Relaxed point defects in La6WO12 (R-3)

Each is one defect in a periodic cell, named by the atoms that it adds and removes. Nearby atoms may have rearranged, and its site needn't be the most stable one. Unless it was free, the lattice is the bulk crystal's, which may come from another functional.

W in place of one O atom (La18O35W4, charge +7, atomic moments summing to 0.9 μB), loosely relaxed in r2SCAN:
57
Lattice="0 0 -9.9353 5.1525 -8.9245 0 -5.1525 -8.9245 0" pbc="T T T"
W 5.105 -8.921 -9.864
La -0.92 -14.255 -9.809
La 2.311 -11.484 -9.749
O 1.239 -13.536 -9.232
O -2.149 -12.24 -9.2
O 0.679 -9.84 -9.126
O 3.83 -7.874 -9.019
O -0.582 -1.594 -8.892
O -3.667 -8.567 -8.807
O 0.388 -4.417 -7.752
O -1.743 -6.243 -7.657
O 0.993 -7.201 -7.634
O -0.883 -14.18 -7.411
O 2.222 -11.545 -7.325
La -2.559 -12.724 -6.968
La 1.424 -13.69 -6.854
La 0.957 -9.608 -6.793
La -2.71 -8.162 -6.658
W -0.078 -5.936 -6.575
La -0.783 -2.406 -6.63
O -1.401 -10.337 -6.498
La 3.612 -7.213 -6.379
O 0.777 -15.836 -5.776
O 3.184 -9.512 -5.612
O 1.552 -5.638 -5.626
O -1.082 -4.64 -5.55
O -0.621 -7.422 -5.536
O -3.6 -11.241 -5.177
O -1.377 -12.579 -4.675
W -1.832 -10.688 -4.715
O 0.261 -10.24 -4.398
O 1.206 -13.063 -4.343
O -2.767 -9.029 -4.286
O 3.639 -7.136 -3.983
La 0.619 -15.427 -3.448
La 2.517 -9.134 -3.356
W 0.101 -12.002 -3.32
La 2.195 -5.322 -3.203
La -0.915 -8 -3.115
La -1.694 -4.137 -3.118
La 0.732 -1.334 -2.939
O -1.558 -10.776 -2.711
O -2.335 -6.225 -2.68
O 0.556 -3.56 -2.685
O 1.249 -7.511 -2.59
O -0.522 -13.383 -2.254
O 1.487 -11.375 -2.264
O 3.967 -9.559 -1.435
O 0.486 -16.38 -1.078
O -3.836 -10.225 -0.827
O 2.042 -5.528 -0.812
O -1.486 -4.262 -0.79
O -0.936 -7.999 -0.739
La -2.506 -6.326 -0.158
La 0.728 -3.656 -0.183
La -1.549 -10.176 -0.074
La 1.298 -7.644 -0.061

W in place of one O atom (La18O35W4, charge -1, atomic moments summing to 0.8 μB), loosely relaxed in r2SCAN:
57
Lattice="0 0 -9.9353 5.1525 -8.9245 0 -5.1525 -8.9245 0" pbc="T T T"
La -0.811 -14.185 -9.77
La 2.385 -11.425 -9.78
W -0.023 -0.091 -9.794
La -1.573 -9.903 -9.569
O 1.402 -13.609 -9.279
O -2.14 -12.175 -9.211
O 0.788 -9.842 -9.125
O -0.467 -1.797 -8.952
O 3.868 -7.428 -8.868
O -3.718 -8.501 -8.561
O 0.527 -4.467 -7.753
O -1.552 -6.366 -7.704
O 1.143 -7.223 -7.589
O -0.722 -13.883 -7.336
O 2.12 -11.586 -7.323
O -1.301 -10.233 -7.169
La 1.635 -13.827 -6.946
La -2.38 -12.355 -6.876
La 0.871 -9.616 -6.723
W 0.034 -5.961 -6.614
La 3.619 -7.065 -6.522
La -0.863 -2.295 -6.528
La -2.728 -8.478 -6.422
O -3.823 -10.621 -6.094
O 0.821 -15.772 -5.906
O 3.049 -9.252 -5.896
O 1.628 -5.527 -5.573
O -1.113 -4.749 -5.627
O -0.453 -7.471 -5.496
O 1.263 -13.129 -4.516
O -1.486 -12.287 -4.395
O 0.34 -10.338 -4.192
O -0.838 -2.156 -4.151
O -2.995 -8.61 -4.037
O 3.824 -7.171 -4.039
La -3.619 -10.955 -3.792
La 0.861 -15.601 -3.553
W 0.189 -12.088 -3.51
La 3.088 -9.272 -3.301
La -0.787 -8.273 -3.06
La 2.38 -5.584 -3.136
La -1.497 -4.137 -3.148
O 0.779 -3.968 -2.673
O 1.445 -7.694 -2.618
O -2.109 -6.305 -2.631
O -0.445 -13.392 -2.303
O 1.573 -11.611 -2.282
O -2.048 -10.234 -1.973
W -3.735 -9.061 -1.668
O 0.477 -16.213 -1.14
O 3.305 -9.323 -0.858
O 2.187 -5.559 -0.765
O -1.341 -4.222 -0.751
O -0.684 -7.896 -0.657
La -2.325 -6.35 -0.207
La 0.865 -3.605 -0.24
La 1.636 -7.763 -0.086

W in place of one O atom (La18O35W4, charge -3, atomic moments summing to 0.7 μB), loosely relaxed in r2SCAN:
57
Lattice="0 0 -9.9353 5.1525 -8.9245 0 -5.1525 -8.9245 0" pbc="T T T"
La -0.73 -14.22 -9.854
La 2.264 -11.5 -9.823
La -1.37 -10.114 -9.831
O 1.48 -13.64 -9.251
O -2.059 -12.278 -9.294
W 4.573 -9.21 -9.317
O 0.834 -9.775 -9.148
O 3.744 -7.381 -9.028
O -0.714 -2.208 -8.918
O -1.513 -6.297 -7.765
O 0.658 -4.519 -7.82
O 1.156 -7.219 -7.667
O -0.688 -13.958 -7.381
O -1.397 -10.216 -7.363
O 5.063 -8.993 -7.377
O 2.066 -11.521 -7.277
La 1.679 -13.752 -6.871
La -2.347 -12.42 -6.898
La 0.77 -9.554 -6.766
La -3.018 -8.652 -6.651
W 0.071 -5.956 -6.667
La 3.725 -7.159 -6.52
La -0.881 -2.125 -6.447
O 0.911 -15.714 -5.933
O -3.737 -10.824 -5.922
O 2.831 -9.212 -5.73
O -1.028 -4.681 -5.679
O -0.433 -7.466 -5.586
O 1.667 -5.58 -5.601
O -1.511 -12.287 -4.484
O 1.252 -13.08 -4.439
O 0.469 -10.304 -4.393
O -2.941 -8.603 -4.192
O 3.935 -7.212 -3.994
O -0.695 -1.933 -4.027
La 0.985 -15.472 -3.598
La -3.465 -10.802 -3.59
W 0.059 -11.899 -3.4
La 2.862 -9.297 -3.37
La -1.472 -4.015 -3.254
La -0.778 -8.239 -3.238
La 2.465 -5.516 -3.214
O -1.916 -6.23 -2.794
O 1.406 -7.599 -2.708
O 0.879 -3.868 -2.707
O -0.43 -13.468 -2.365
O 1.68 -11.538 -2.345
O -1.012 -10.754 -2.28
O 0.905 -15.854 -1.207
O -1.319 -4.134 -0.905
O 3.165 -9.383 -0.844
O -0.724 -7.997 -0.843
O 2.208 -5.561 -0.845
W -3.969 -8.75 -0.587
La -2.075 -6.206 -0.27
La 1.561 -7.713 -0.177
La 0.881 -3.568 -0.233

W in place of one La atom (La17O36W4, charge +3), loosely relaxed in r2SCAN:
57
Lattice="0 0 -9.9353 5.1525 -8.9245 0 -5.1525 -8.9245 0" pbc="T T T"
W 0.007 -17.797 -9.926
La -0.847 -14.184 -9.757
La 2.407 -11.469 -9.74
La -1.573 -10.03 -9.733
O 1.358 -13.581 -9.272
O -2.159 -12.247 -9.21
O 0.823 -9.843 -9.216
O 4.006 -7.639 -8.862
O -3.551 -8.399 -8.797
O -0.585 -1.488 -8.803
O 1.082 -7.156 -7.686
O -1.634 -6.312 -7.683
O 0.484 -4.375 -7.714
O -0.779 -13.946 -7.286
O 2.12 -11.588 -7.332
O -1.418 -10.197 -7.322
La -2.382 -12.365 -6.858
La 1.561 -13.777 -6.793
La 0.812 -9.623 -6.823
La -2.688 -8.38 -6.599
W 0.012 -5.946 -6.642
La -0.909 -2.283 -6.564
La 3.599 -7.105 -6.476
O 0.847 -15.894 -5.768
O -3.814 -10.635 -5.787
O 2.975 -9.288 -5.846
O -0.545 -7.495 -5.564
O 1.586 -5.593 -5.59
O -1.093 -4.693 -5.605
O 0.334 -10.52 -4.439
O 1.265 -13.143 -4.304
O -2.244 -12.031 -4.299
O -0.509 -1.977 -4.083
O 3.753 -7.14 -4.006
W -3.746 -10.999 -3.943
La 2.919 -9.238 -3.454
La 0.755 -15.473 -3.42
O -3.184 -9.399 -3.409
W 0.276 -11.85 -3.159
La 2.326 -5.467 -3.187
La -1.518 -4.188 -3.224
La -0.826 -8.346 -3.114
O -2.134 -6.381 -2.763
O 1.326 -7.736 -2.682
O 0.927 -3.476 -2.716
O -0.529 -13.47 -2.472
O 1.873 -11.511 -2.324
O -0.71 -10.797 -2.024
O 3.602 -9.218 -1.064
O 0.482 -16.229 -1.036
O -4.007 -10.096 -0.797
O -0.795 -7.994 -0.763
O 2.092 -5.551 -0.833
O -1.32 -4.256 -0.847
La 1.557 -7.775 -0.195
La -2.376 -6.366 -0.199
La 0.832 -3.588 -0.18

W in place of one La atom (La17O36W4, charge +2, atomic moments summing to 0.9 μB), loosely relaxed in r2SCAN:
57
Lattice="0 0 -9.9353 5.1525 -8.9245 0 -5.1525 -8.9245 0" pbc="T T T"
La -0.838 -14.189 -9.773
La 2.378 -11.474 -9.786
La -1.565 -10.02 -9.719
O 1.359 -13.585 -9.28
O -2.162 -12.244 -9.185
O 0.818 -9.839 -9.204
O 3.998 -7.658 -8.882
O -3.576 -8.469 -8.777
O -0.54 -1.535 -8.845
O 1.097 -7.167 -7.654
O -1.627 -6.333 -7.681
O 0.477 -4.401 -7.731
O -0.761 -13.966 -7.296
O 2.14 -11.595 -7.342
O -1.397 -10.212 -7.296
La 1.577 -13.784 -6.792
La -2.357 -12.383 -6.827
La 0.831 -9.635 -6.807
W 0.007 -5.944 -6.643
La -2.696 -8.436 -6.534
La 3.606 -7.113 -6.471
La -0.875 -2.294 -6.548
O 2.997 -9.303 -5.875
O 0.848 -15.91 -5.792
O -3.777 -10.737 -5.784
O 1.587 -5.562 -5.584
O -1.11 -4.685 -5.611
O -0.549 -7.481 -5.546
O 1.11 -13.123 -4.388
O 0.389 -10.395 -4.404
O -1.943 -11.915 -4.125
O 3.747 -7.185 -4.024
O -0.521 -1.947 -4.034
W -3.691 -10.924 -3.878
O -3.161 -9.222 -3.599
La 2.852 -9.309 -3.462
La 0.742 -15.496 -3.428
W 0.054 -11.851 -3.243
La 2.348 -5.486 -3.173
La -1.59 -4.12 -3.229
La -0.81 -8.341 -3.098
O -2.152 -6.342 -2.753
O 0.959 -3.54 -2.777
O 1.342 -7.721 -2.643
O -0.542 -13.521 -2.397
O 1.724 -11.572 -2.344
O -0.741 -10.725 -1.994
O 3.589 -9.247 -1.062
O 0.501 -16.245 -1.029
O -3.996 -10.079 -0.893
O -1.318 -4.237 -0.853
O 2.092 -5.557 -0.811
O -0.798 -7.973 -0.726
La 1.564 -7.782 -0.18
La -2.371 -6.346 -0.211
La 0.845 -3.568 -0.23
W -5.137 -8.898 -0.001
